Relaxed crystal structures

Sc5MgSi (P4/mmm), relaxed in r2SCAN:
{"group": "P4/mmm", "cell": {"a": 4.529, "c": 15.923}, "sites": [["Sc", "1a", 0, 0, 0], ["Sc", "1c", 0.5, 0.5, 0], ["Sc", "4i", 0, 0.5, 0.1515], ["Sc", "4i", 0, 0.5, 0.3547], ["Mg", "1b", 0, 0, 0.5], ["Mg", "1d", 0.5, 0.5, 0.5], ["Si", "2g", 0, 0, 0.2551]]}

Sc5MgSi (Pbcm), relaxed in r2SCAN:
{"group": "Pbcm", "cell": {"a": 5.868, "b": 7.308, "c": 14.878}, "sites": [["Mg", "4c", 0.1422, 0.25, 0], ["Sc", "8e", 0.6174, 0.1029, 0.08], ["Sc", "8e", 0.12, 0.9573, 0.1438], ["Sc", "4d", 0.6193, 0.8126, 0.25], ["Si", "4d", 0.1707, 0.6544, 0.25]]}

Sc5MgSi (Cmcm), relaxed in r2SCAN:
{"group": "Cmcm", "cell": {"a": 3.802, "b": 11.13, "c": 15.121}, "sites": [["Mg", "4a", 0, 0, 0], ["Sc", "8f", 0, 0.3104, 0.0763], ["Sc", "8f", 0, 0.5969, 0.1448], ["Sc", "4c", 0, 0.8865, 0.25], ["Si", "4c", 0, 0.2034, 0.25]]}

Sc5MgSi (Cm), relaxed in r2SCAN:
{"group": "Cm", "cell": {"a": 11.079, "b": 19.172, "c": 11.099, "beta": 109.29}, "sites": [["Si", "2a", 0, 0, 0], ["Si", "2a", 0.2539, 0, 0.1481], ["Si", "2a", 0.7179, 0, 0.8338], ["Si", "4b", 0.9341, 0.1098, 0.1545], ["Si", "4b", 0.0479, 0.1114, 0.829], ["Sc", "2a", 0.0905, 0, 0.2958], ["Sc", "2a", 0.8938, 0, 0.6967], ["Sc", "2a", 0.7528, 0, 0.0983], ["Sc", "2a", 0.2236, 0, 0.8863], ["Sc", "4b", 0.1563, 0.1377, 0.0927], ["Sc", "4b", 0.8205, 0.1356, 0.8914], ["Sc", "4b", 0.456, 0.0792, 0.1168], ["Sc", "4b", 0.5199, 0.0804, 0.8633], ["Sc", "4b", 0.6951, 0.1712, 0.1218], ["Sc", "4b", 0.2817, 0.1738, 0.8664], ["Sc", "4b", 0.9347, 0.2541, 0.1178], ["Sc", "4b", 0.0388, 0.2551, 0.8678], ["Sc", "4b", 0.367, 0.0822, 0.3609], ["Sc", "4b", 0.6181, 0.0812, 0.6189], ["Sc", "4b", 0.1108, 0.1697, 0.3654], ["Sc", "4b", 0.8681, 0.1679, 0.6188], ["Sc", "4b", 0.8717, 0.0831, 0.3724], ["Sc", "4b", 0.1176, 0.0826, 0.6151], ["Sc", "2a", 0.6318, 0, 0.3732], ["Mg", "2a", 0.3567, 0, 0.6033], ["Mg", "4b", 0.8626, 0.2536, 0.3699], ["Sc", "4b", 0.1173, 0.2553, 0.6218], ["Mg", "4b", 0.115, 0.3348, 0.3689], ["Mg", "4b", 0.8624, 0.3343, 0.6141]]}

Sc5MgSi (C2/c), relaxed in r2SCAN:
{"group": "C2/c", "cell": {"a": 14.693, "b": 5.76, "c": 16.963, "beta": 115.63}, "sites": [["Mg", "8f", 0.247, 0.4091, 0.2439], ["Sc", "8f", 0.4711, 0.1683, 0.3346], ["Sc", "8f", 0.3364, 0.1165, 0.4671], ["Sc", "8f", 0.1048, 0.1528, 0.3197], ["Sc", "8f", 0.0552, 0.1708, 0.0887], ["Sc", "8f", 0.2953, 0.1363, 0.1129], ["Si", "8f", 0.6253, 0.4227, 0.4661]]}

Sc5MgSi (P-1), relaxed in r2SCAN:
{"group": "P-1", "cell": {"a": 7.988, "b": 34.387, "c": 5.779, "alpha": 91.06, "beta": 90.39, "gamma": 90.23}, "sites": [["Sc", "2i", 0.2438, -0.0013, 0.2503], ["Si", "2i", 0.6063, -0.0003, 0.2663], ["Sc", "2i", 0.8837, 0.0465, 0.2468], ["Sc", "2i", 0.1212, 0.0486, 0.7545], ["Sc", "2i", 0.4848, 0.0638, 0.0053], ["Sc", "2i", 0.524, 0.0682, 0.507], ["Si", "2i", 0.1988, 0.0774, 0.2736], ["Si", "2i", 0.8019, 0.0808, 0.8058], ["Si", "2i", 0.7082, 0.1182, 0.2138], ["Si", "2i", 0.3034, 0.1202, 0.7372], ["Sc", "2i", 0.0293, 0.1375, 0.0188], ["Sc", "2i", 0.9772, 0.1272, 0.5157], ["Sc", "2i", 0.3909, 0.1443, 0.2569], ["Sc", "2i", 0.6152, 0.1538, 0.7789], ["Sc", "2i", 0.73, 0.1967, 0.289], ["Sc", "2i", 0.2383, 0.1962, 0.6361], ["Mg", "2i", 0.8892, 0.2218, 0.8034], ["Sc", "2i", 0.3777, 0.2316, 0.1198], ["Mg", "2i", 0.0362, 0.2572, 0.3088], ["Sc", "2i", 0.5353, 0.2543, 0.6297], ["Sc", "2i", 0.181, 0.2881, 0.798], ["Sc", "2i", 0.6948, 0.2882, 0.1238], ["Sc", "2i", 0.3447, 0.3169, 0.3185], ["Mg", "2i", 0.8341, 0.3187, 0.6242], ["Sc", "2i", 0.4878, 0.3467, 0.8264], ["Sc", "2i", 0.9942, 0.3499, 0.1476], ["Mg", "2i", 0.6447, 0.3784, 0.3225], ["Sc", "2i", 0.1447, 0.3793, 0.6524], ["Sc", "2i", 0.7931, 0.4081, 0.818], ["Mg", "2i", 0.2965, 0.4082, 0.149], ["Sc", "2i", 0.9492, 0.4396, 0.3338], ["Sc", "2i", 0.4459, 0.4404, 0.6508], ["Sc", "2i", 0.0975, 0.4692, 0.8431], ["Sc", "2i", 0.5977, 0.4682, 0.1521], ["Sc", "2i", 0.2518, 0.4997, 0.3373]]}

Sc5MgSi (P21/m), relaxed in r2SCAN:
{"group": "P2_1/m", "cell": {"a": 7.431, "b": 3.821, "c": 11.49, "beta": 97.46}, "sites": [["Si", "2e", 0.1087, 0.75, 0.1821], ["Sc", "2e", 0.1623, 0.25, 0.0139], ["Sc", "2e", 0.8435, 0.25, 0.2238], ["Sc", "2e", 0.3293, 0.25, 0.2987], ["Sc", "2e", 0.0813, 0.75, 0.418], ["Sc", "2e", 0.4858, 0.75, 0.1162], ["Mg", "2e", 0.6415, 0.75, 0.4156]]}

Sc5MgSi (P2/m), relaxed in r2SCAN:
{"group": "P2/m", "cell": {"a": 11.153, "b": 3.731, "c": 15.538, "beta": 98.48}, "sites": [["Sc", "2m", 0.8654, 0, 0.0298], ["Sc", "2n", 0.3689, 0.5, 0.0317], ["Sc", "2m", 0.5927, 0, 0.1391], ["Sc", "2n", 0.0948, 0.5, 0.1371], ["Si", "2m", 0.2824, 0, 0.1368], ["Si", "2n", 0.7759, 0.5, 0.1349], ["Sc", "2m", 0.9079, 0, 0.2382], ["Sc", "2n", 0.4079, 0.5, 0.2459], ["Sc", "2m", 0.1994, 0, 0.3006], ["Sc", "2n", 0.7081, 0.5, 0.3051], ["Mg", "2m", 0.5325, 0, 0.3917], ["Sc", "2n", 0.0321, 0.5, 0.3962], ["Mg", "2m", 0.8343, 0, 0.4572], ["Sc", "2n", 0.3421, 0.5, 0.4562]]}

Sc5MgSi (C2/m), relaxed in r2SCAN:
{"group": "C2/m", "cell": {"a": 11.217, "b": 3.762, "c": 15.303, "beta": 98.14}, "sites": [["Sc", "4i", 0.0932, 0, 0.1393], ["Sc", "4i", 0.2983, 0, 0.6921], ["Sc", "4i", 0.3454, 0, 0.4608], ["Sc", "4i", 0.3662, 0, 0.0309], ["Sc", "4i", 0.4039, 0, 0.2442], ["Mg", "4i", 0.0312, 0, 0.3898], ["Si", "4i", 0.2223, 0, 0.8623]]}

Sc5MgSi (P21/m), relaxed in r2SCAN:
{"group": "P2_1/m", "cell": {"a": 11.139, "b": 3.732, "c": 31.1, "beta": 98.56}, "sites": [["Sc", "2e", 0.3959, 0.25, 0.0156], ["Sc", "2e", 0.8959, 0.75, 0.0153], ["Sc", "2e", 0.7123, 0.25, 0.0679], ["Sc", "2e", 0.2124, 0.75, 0.0681], ["Si", "2e", 0.0268, 0.25, 0.0683], ["Si", "2e", 0.5273, 0.75, 0.0683], ["Sc", "2e", 0.4407, 0.25, 0.1211], ["Sc", "2e", 0.9385, 0.75, 0.1206], ["Sc", "2e", 0.1728, 0.25, 0.1516], ["Sc", "2e", 0.6746, 0.75, 0.1518], ["Sc", "2e", 0.8994, 0.25, 0.2061], ["Sc", "2e", 0.4023, 0.75, 0.2047], ["Si", "2e", 0.5904, 0.25, 0.2048], ["Si", "2e", 0.0827, 0.75, 0.204], ["Sc", "2e", 0.215, 0.25, 0.2554], ["Sc", "2e", 0.7159, 0.75, 0.2595], ["Sc", "2e", 0.5063, 0.25, 0.2862], ["Sc", "2e", 0.0168, 0.75, 0.2896], ["Mg", "2e", 0.841, 0.25, 0.3329], ["Sc", "2e", 0.3391, 0.75, 0.3338], ["Mg", "2e", 0.1453, 0.25, 0.3661], ["Sc", "2e", 0.6475, 0.75, 0.3642], ["Mg", "2e", 0.4684, 0.25, 0.4055], ["Sc", "2e", 0.9695, 0.75, 0.409], ["Mg", "2e", 0.7743, 0.25, 0.4393], ["Sc", "2e", 0.2783, 0.75, 0.4417], ["Sc", "2e", 0.1036, 0.25, 0.4883], ["Sc", "2e", 0.5923, 0.75, 0.4789]]}

Sc5MgSi (P2/m), relaxed in r2SCAN:
{"group": "P2/m", "cell": {"a": 11.158, "b": 3.735, "c": 30.994, "beta": 98.38}, "sites": [["Sc", "2m", 0.1724, 0, 0.0255], ["Sc", "2n", 0.6714, 0.5, 0.0253], ["Sc", "2m", 0.4657, 0, 0.0539], ["Sc", "2n", 0.9657, 0.5, 0.0535], ["Sc", "2m", 0.7794, 0, 0.1073], ["Sc", "2n", 0.2796, 0.5, 0.1075], ["Si", "2m", 0.093, 0, 0.1084], ["Si", "2n", 0.5935, 0.5, 0.1085], ["Sc", "2m", 0.5063, 0, 0.1609], ["Sc", "2n", 0.0043, 0.5, 0.1603], ["Sc", "2m", 0.2378, 0, 0.1915], ["Sc", "2n", 0.7398, 0.5, 0.1917], ["Sc", "2m", 0.9644, 0, 0.246], ["Sc", "2n", 0.4667, 0.5, 0.2448], ["Si", "2m", 0.6542, 0, 0.2447], ["Si", "2n", 0.1474, 0.5, 0.244], ["Sc", "2m", 0.2794, 0, 0.2956], ["Sc", "2n", 0.7788, 0.5, 0.2992], ["Sc", "2m", 0.5709, 0, 0.3267], ["Sc", "2n", 0.0795, 0.5, 0.3298], ["Mg", "2m", 0.9021, 0, 0.3721], ["Sc", "2n", 0.403, 0.5, 0.3744], ["Mg", "2m", 0.2088, 0, 0.4057], ["Sc", "2n", 0.7116, 0.5, 0.4057], ["Mg", "2m", 0.5327, 0, 0.446], ["Sc", "2n", 0.0289, 0.5, 0.4466], ["Mg", "2m", 0.8404, 0, 0.4808], ["Sc", "2n", 0.3414, 0.5, 0.4804]]}

Sc3Si (Cmcm), relaxed in r2SCAN:
{"group": "Cmcm", "cell": {"a": 3.797, "b": 11.029, "c": 8.37}, "sites": [["Sc", "4c", 0, 0.4341, 0.25], ["Sc", "8f", 0, 0.14, 0.0569], ["Si", "4c", 0, 0.7474, 0.25]]}

Sc5MgSi (C2/m), relaxed in r2SCAN:
{"group": "C2/m", "cell": {"a": 33.542, "b": 8.074, "c": 9.415, "beta": 97.59}, "sites": [["Sc", "4e", 0.25, 0.25, 0], ["Sc", "4i", 0.0334, 0, 0.6397], ["Sc", "4i", 0.0375, 0, 0.1476], ["Sc", "4i", 0.1041, 0, 0.4178], ["Sc", "4i", 0.108, 0, 0.9398], ["Sc", "4i", 0.196, 0, 0.1734], ["Sc", "4i", 0.1972, 0, 0.7821], ["Sc", "4i", 0.2584, 0, 0.5038], ["Sc", "4i", 0.3058, 0, 0.8322], ["Sc", "4i", 0.3059, 0, 0.2248], ["Sc", "4i", 0.3748, 0, 0.5409], ["Sc", "4i", 0.3882, 0, 0.0737], ["Sc", "8j", 0.0398, 0.2796, 0.3989], ["Sc", "8j", 0.1146, 0.2286, 0.6866], ["Sc", "8j", 0.1144, 0.2644, 0.1867], ["Sc", "8j", 0.1842, 0.2072, 0.4708], ["Mg", "4i", 0.4586, 0, 0.3388], ["Mg", "4i", 0.4624, 0, 0.8697], ["Mg", "8j", 0.0358, 0.2546, 0.8923], ["Si", "8j", 0.1661, 0.2467, 0.9608], ["Si", "8j", 0.2497, 0.2503, 0.2962]]}
